Relaxed surfaces of MnMoO4 (C2/m)

Miller indices refer to the conventional cell with roughly a = 10.5 Å, b = 9.5 Å, c = 7.2 Å, beta = 106.3°. A slab's termination, or an adsorbate's site, needn't be the most stable one. Unless it was free, the lattice is the bulk crystal's, which may come from another functional.

A (010) slab (24 Mn, 24 Mo and 96 O atoms), relaxed in r2SCAN+U:
144
Lattice="10.5314 0 0 -4.0696 13.7584 0 0 0 30.7182" pbc="T T F"
O 4.79 1.461 7.297
O 3.707 5.418 7.297
O 2.756 8.34 7.297
O 1.671 12.297 7.297
Mn 4.248 3.44 7.798
Mn 2.214 10.319 7.798
Mo 5.266 0 8.219
Mo 3.231 6.879 8.219
O 6.641 0.463 9.221
O 2.81 3.079 9.17
O 5.687 3.8 9.17
O 1.855 6.416 9.221
O 4.604 7.342 9.223
O 0.775 9.958 9.17
O 3.652 10.68 9.17
O -0.177 13.296 9.223
Mn 7.99 0.935 10.717
O 1.623 0.973 10.71
Mo 1.964 2.711 10.665
O 8.007 3.127 10.742
O 0.49 3.752 10.742
Mo 6.533 4.168 10.665
Mn 0.507 5.945 10.717
O 6.873 5.906 10.71
Mn 5.955 7.814 10.717
O -0.411 7.853 10.711
Mo -0.071 9.591 10.665
O 5.972 10.006 10.741
O -1.545 10.632 10.741
Mo 4.498 11.046 10.665
Mn -1.528 12.824 10.717
O 4.838 12.785 10.711
O 9.666 1.327 12.003
O -1.169 5.552 12.003
O 7.631 8.206 12.004
O -3.204 12.431 12.004
O 6.458 0.784 12.069
O 2.921 3.098 12.069
O 5.575 3.781 12.069
O 2.039 6.095 12.069
O 4.425 7.664 12.072
O 0.886 9.979 12.068
O 3.541 10.658 12.068
O 0.002 12.974 12.072
Mn -1.017 3.44 12.311
Mn -3.052 10.319 12.311
Mo 0 0 12.885
Mo -2.035 6.879 12.885
Mo 5.265 0 13.072
Mo 3.231 6.879 13.072
Mn 4.248 3.44 13.636
Mn 2.214 10.319 13.636
O 1.206 0.738 13.91
O 8.155 3.225 13.914
O 0.341 3.654 13.914
O 7.291 6.141 13.91
O -0.829 7.616 13.911
O 6.12 10.106 13.914
O -1.693 10.532 13.914
O 5.256 13.021 13.911
O 4.405 1.308 13.958
O 4.092 5.572 13.958
O 2.37 8.187 13.958
O 2.057 12.451 13.958
Mn 2.742 0.946 15.359
O 7.063 1.027 15.359
Mo 7.295 2.778 15.359
O 2.804 3.195 15.359
O 5.693 3.684 15.359
Mo 1.201 4.101 15.359
O 1.434 5.852 15.359
Mn 5.755 5.933 15.359
Mn 0.708 7.825 15.359
O 5.029 7.907 15.359
Mo 5.261 9.658 15.359
O 0.77 10.075 15.359
O 3.657 10.563 15.359
Mo -0.834 10.979 15.359
O -0.602 12.731 15.359
Mn 3.719 12.813 15.359
O 1.206 0.738 16.808
O 4.405 1.308 16.76
O 8.155 3.225 16.804
O 0.341 3.654 16.804
O 4.092 5.572 16.76
O 7.291 6.141 16.808
O -0.829 7.616 16.808
O 2.37 8.187 16.76
O 6.12 10.106 16.804
O -1.693 10.532 16.804
O 2.057 12.451 16.76
O 5.256 13.021 16.808
Mn 4.248 3.44 17.082
Mn 2.214 10.319 17.082
Mo 5.265 0 17.646
Mo 3.231 6.879 17.646
Mo 0 0 17.833
Mo -2.035 6.879 17.833
Mn -1.017 3.44 18.407
Mn -3.052 10.319 18.407
O 6.458 0.784 18.649
O 2.921 3.098 18.65
O 5.575 3.781 18.65
O 2.039 6.095 18.649
O 4.425 7.664 18.647
O 0.886 9.979 18.65
O 3.541 10.658 18.65
O 0.002 12.974 18.647
O 9.666 1.327 18.715
O -1.169 5.552 18.715
O 7.631 8.206 18.715
O -3.204 12.431 18.715
Mn 7.99 0.935 20.001
O 1.623 0.973 20.009
O 8.007 3.127 19.977
O 0.49 3.752 19.977
Mn 0.507 5.945 20.001
O 6.873 5.906 20.009
Mn 5.955 7.814 20.001
O -0.411 7.853 20.007
O 5.972 10.006 19.977
O -1.545 10.632 19.977
Mn -1.528 12.824 20.001
O 4.838 12.785 20.007
Mo 1.964 2.711 20.053
Mo 6.533 4.168 20.053
Mo -0.071 9.591 20.053
Mo 4.498 11.046 20.053
O 6.641 0.463 21.497
O 2.81 3.079 21.548
O 5.687 3.8 21.548
O 1.855 6.416 21.497
O 4.604 7.342 21.495
O 0.775 9.958 21.548
O 3.652 10.68 21.548
O -0.177 13.296 21.495
Mo 5.266 0 22.499
Mo 3.231 6.879 22.499
Mn 4.248 3.44 22.92
Mn 2.214 10.319 22.921
O 4.79 1.461 23.421
O 3.707 5.418 23.421
O 2.756 8.34 23.421
O 1.671 12.297 23.421
